Relaxed crystal structures

In2Al (P4/mbm), relaxed in r2SCAN:
{"group": "P4/mbm", "cell": {"a": 6.74, "c": 3.111}, "sites": [["In", "4g", 0.1565, 0.6565, 0], ["Al", "2b", 0, 0, 0.5]]}

In2Al (Immm), relaxed in r2SCAN:
{"group": "Immm", "cell": {"a": 3.141, "b": 10.543, "c": 4.194}, "sites": [["Al", "2a", 0, 0, 0], ["In", "4g", 0, 0.3444, 0]]}

In2Al (P-3), relaxed in r2SCAN:
{"group": "P-3", "cell": {"a": 5.693, "c": 29.454}, "sites": [["Al", "1a", 0, 0, 0], ["Al", "3e", 0.5, 0, 0], ["Al", "2d", "1/3", "2/3", 0.0799], ["Al", "6g", 0.8338, 0.6658, 0.0778], ["In", "6g", 0.3304, 0.9924, 0.1702], ["In", "6g", 0.6663, 0.0001, 0.2641], ["In", "2c", 0, 0, 0.3586], ["In", "2d", "1/3", "2/3", 0.3584], ["In", "2d", "2/3", "1/3", 0.3591], ["In", "6g", 0.333, -0.0002, 0.4529]]}

In2Al (P-3), relaxed in r2SCAN:
{"group": "P-3", "cell": {"a": 5.689, "c": 58.709}, "sites": [["Al", "2d", "1/3", "2/3", 0.0197], ["Al", "6g", 0.8332, 0.6665, 0.0197], ["Al", "2c", 0, 0, 0.0588], ["Al", "6g", 0.4995, -0.0007, 0.0588], ["Al", "2d", "2/3", "1/3", 0.0981], ["Al", "6g", 0.1665, 0.3319, 0.0983], ["In", "2c", 0, 0, 0.1428], ["In", "2d", "1/3", "2/3", 0.1426], ["In", "2d", "2/3", "1/3", 0.1471], ["In", "6g", 0.3286, -0.0048, 0.1916], ["In", "6g", 0.6666, 0.0006, 0.239], ["In", "2c", 0, 0, 0.2866], ["In", "2d", "1/3", "2/3", 0.2865], ["In", "2d", "2/3", "1/3", 0.2866], ["In", "6g", 0.3338, 0.0004, 0.334], ["In", "6g", 0.6667, -0.0001, 0.3814], ["In", "2c", 0, 0, 0.4287], ["In", "2d", "1/3", "2/3", 0.4286], ["In", "2d", "2/3", "1/3", 0.4288], ["In", "6g", 0.3334, 0, 0.4762]]}

In2Al (P4/nmm), relaxed in r2SCAN:
{"group": "P4/nmm", "origin": 1, "cell": {"a": 4.018, "c": 111.621}, "sites": [["Al", "2a", 0, 0, 0], ["Al", "2c", 0, 0.5, 0.0177], ["Al", "2c", 0.5, 0, 0.0178], ["Al", "4f", 0, 0, 0.0356], ["Al", "2c", 0, 0.5, 0.0532], ["Al", "2c", 0.5, 0, 0.0533], ["Al", "4f", 0, 0, 0.071], ["Al", "2c", 0, 0.5, 0.0887], ["Al", "2c", 0.5, 0, 0.0889], ["Al", "4f", 0, 0, 0.1066], ["In", "2c", 0, 0.5, 0.1261], ["In", "2c", 0.5, 0, 0.1397], ["In", "2c", 0, 0.5, 0.1553], ["In", "2c", 0.5, 0, 0.1695], ["In", "2c", 0, 0.5, 0.1844], ["In", "2c", 0.5, 0, 0.1988], ["In", "2c", 0, 0.5, 0.2136], ["In", "2c", 0.5, 0, 0.2281], ["In", "2c", 0, 0.5, 0.2428], ["In", "2c", 0.5, 0, 0.2575], ["In", "2c", 0, 0.5, 0.2723], ["In", "2c", 0.5, 0, 0.287], ["In", "2c", 0, 0.5, 0.3016], ["In", "2c", 0.5, 0, 0.3164], ["In", "2c", 0, 0.5, 0.331], ["In", "2c", 0.5, 0, 0.3457], ["In", "2c", 0, 0.5, 0.3604], ["In", "2c", 0.5, 0, 0.3751], ["In", "2c", 0, 0.5, 0.3898], ["In", "2c", 0.5, 0, 0.4045], ["In", "2c", 0, 0.5, 0.4192], ["In", "2c", 0.5, 0, 0.4339], ["In", "2c", 0, 0.5, 0.4486], ["In", "2c", 0.5, 0, 0.4633], ["In", "2c", 0, 0.5, 0.478], ["In", "2c", 0.5, 0, 0.4926]]}

In2Al (P21/m), relaxed in r2SCAN:
{"group": "P2_1/m", "cell": {"a": 3.926, "b": 4.136, "c": 111.091, "beta": 89.94}, "sites": [["Al", "2e", 0.7499, 0.25, 0], ["Al", "2e", 0.2503, 0.25, 0.0179], ["Al", "2e", 0.7502, 0.75, 0.0179], ["Al", "2e", 0.7506, 0.25, 0.0358], ["Al", "2e", 0.2508, 0.75, 0.0358], ["Al", "2e", 0.2507, 0.25, 0.0536], ["Al", "2e", 0.7504, 0.75, 0.0537], ["Al", "2e", 0.7504, 0.25, 0.0716], ["Al", "2e", 0.2505, 0.75, 0.0716], ["Al", "2e", 0.2513, 0.25, 0.0894], ["Al", "2e", 0.7508, 0.75, 0.0897], ["Al", "2e", 0.7506, 0.25, 0.1073], ["Al", "2e", 0.2503, 0.75, 0.1075], ["In", "2e", 0.2553, 0.25, 0.127], ["In", "2e", 0.7888, 0.75, 0.1406], ["In", "2e", 0.3561, 0.25, 0.1561], ["In", "2e", 0.9038, 0.75, 0.1701], ["In", "2e", 0.4665, 0.25, 0.1851], ["In", "2e", 0.0252, 0.75, 0.1995], ["In", "2e", 0.5882, 0.25, 0.2143], ["In", "2e", 0.1472, 0.75, 0.2288], ["In", "2e", 0.7079, 0.25, 0.2435], ["In", "2e", 0.268, 0.75, 0.2582], ["In", "2e", 0.8262, 0.25, 0.2729], ["In", "2e", 0.3831, 0.75, 0.2875], ["In", "2e", 0.9407, 0.25, 0.3022], ["In", "2e", 0.4984, 0.75, 0.3168], ["In", "2e", 0.0583, 0.25, 0.3315], ["In", "2e", 0.6178, 0.75, 0.3461], ["In", "2e", 0.178, 0.25, 0.3608], ["In", "2e", 0.7378, 0.75, 0.3755], ["In", "2e", 0.2985, 0.25, 0.3901], ["In", "2e", 0.8588, 0.75, 0.4047], ["In", "2e", 0.4191, 0.25, 0.4194], ["In", "2e", 0.9792, 0.75, 0.434], ["In", "2e", 0.5403, 0.25, 0.4487], ["In", "2e", 0.0995, 0.75, 0.4634], ["In", "2e", 0.66, 0.25, 0.478], ["In", "2e", 0.2201, 0.75, 0.4927]]}

In2Al (P-1), relaxed in r2SCAN:
{"group": "P-1", "cell": {"a": 5.623, "b": 5.613, "c": 61.398, "alpha": 83.99, "beta": 96.79, "gamma": 119.88}, "sites": [["Al", "2i", 0.3518, 0.6539, 0.0189], ["Al", "2i", 0.8518, 0.6535, 0.0191], ["Al", "2i", 0.3522, 0.154, 0.0191], ["Al", "2i", 0.8517, 0.154, 0.0191], ["Al", "2i", 0.0554, -0.0383, 0.057], ["Al", "2i", 0.5549, -0.0396, 0.057], ["Al", "2i", 0.0567, 0.4625, 0.057], ["Al", "2i", 0.5547, 0.4624, 0.057], ["Al", "2i", 0.7584, 0.27, 0.0945], ["Al", "2i", 0.2589, 0.2678, 0.0955], ["Al", "2i", 0.7606, 0.7702, 0.0956], ["Al", "2i", 0.2585, 0.7695, 0.0955], ["In", "2i", 0.1351, -0.0943, 0.1383], ["In", "2i", 0.4681, 0.5727, 0.1381], ["In", "2i", 0.8054, 0.2366, 0.1419], ["In", "2i", 0.1835, -0.131, 0.1886], ["In", "2i", 0.5165, 0.5358, 0.1883], ["In", "2i", -0.1475, 0.2005, 0.1911], ["In", "2i", 0.5638, -0.157, 0.2353], ["In", "2i", -0.1003, 0.5155, 0.2351], ["In", "2i", 0.2364, 0.18, 0.2352], ["In", "2i", 0.2804, 0.1407, 0.2854], ["In", "2i", 0.6147, 0.8078, 0.2854], ["In", "2i", 0.9475, 0.4737, 0.2854], ["In", "2i", 0.6624, 0.1153, 0.3313], ["In", "2i", 0.996, 0.7817, 0.3313], ["In", "2i", 0.3294, 0.4488, 0.3313], ["In", "2i", 0.7091, 0.0721, 0.3816], ["In", "2i", 0.0425, 0.7388, 0.3817], ["In", "2i", 0.3757, 0.4053, 0.3816], ["In", "2i", 0.0921, 0.0454, 0.4282], ["In", "2i", 0.4255, 0.7121, 0.4282], ["In", "2i", 0.7587, 0.3788, 0.4282], ["In", "2i", 0.4782, 0.0238, 0.4749], ["In", "2i", 0.8116, 0.6906, 0.4749], ["In", "2i", 0.145, 0.3573, 0.4749]]}

In2Al (P-3), relaxed in r2SCAN:
{"group": "P-3", "cell": {"a": 5.651, "c": 60.303}, "sites": [["Al", "2d", "1/3", "2/3", 0.0191], ["Al", "6g", 0.8333, 0.6665, 0.0192], ["Al", "2c", 0, 0, 0.0573], ["Al", "6g", 0.4992, -0.0016, 0.0573], ["Al", "2d", "2/3", "1/3", 0.0949], ["Al", "6g", 0.1666, 0.3319, 0.096], ["In", "2c", 0, 0, 0.1389], ["In", "2d", "1/3", "2/3", 0.1386], ["In", "2d", "2/3", "1/3", 0.1423], ["In", "2c", 0, 0, 0.1895], ["In", "2d", "1/3", "2/3", 0.1892], ["In", "2d", "2/3", "1/3", 0.1918], ["In", "6g", 0.3303, -0.0033, 0.2354], ["In", "6g", 0.3337, 0.0005, 0.2858], ["In", "2c", 0, 0, 0.3314], ["In", "2d", "1/3", "2/3", 0.3314], ["In", "2d", "2/3", "1/3", 0.3314], ["In", "2c", 0, 0, 0.3817], ["In", "2d", "1/3", "2/3", 0.3816], ["In", "2d", "2/3", "1/3", 0.3818], ["In", "6g", 0.3333, 0, 0.427], ["In", "6g", 0.3334, 0.0002, 0.4774]]}

In2Al (P21/c), relaxed in r2SCAN:
{"group": "P2_1/c", "cell": {"a": 71.875, "b": 3.934, "c": 5.938, "beta": 91.63}, "sites": [["In", "4e", 0.016, 0.1146, 0.3224], ["In", "4e", 0.0479, 0.6128, 0.4981], ["In", "4e", 0.0802, 0.1131, 0.3984], ["In", "4e", 0.112, 0.6156, 0.2644], ["In", "4e", 0.1437, 0.1177, 0.134], ["In", "4e", 0.1754, 0.6185, 0.0042], ["In", "4e", 0.207, 0.1202, 0.872], ["In", "4e", 0.2388, 0.6232, 0.7452], ["In", "4e", 0.2704, 0.1273, 0.6096], ["In", "4e", 0.3023, 0.6403, 0.491], ["In", "4e", 0.3339, 0.1663, 0.3324], ["In", "4e", 0.3679, 0.7791, 0.8195], ["Al", "4e", 0.393, 0.2509, 0.5836], ["Al", "4e", 0.4122, 0.7516, 0.3414], ["Al", "4e", 0.4318, 0.2501, 0.0994], ["Al", "4e", 0.4511, 0.7499, 0.3569], ["Al", "4e", 0.4707, 0.2501, 0.1142], ["Al", "4e", 0.4903, 0.7499, 0.8714]]}
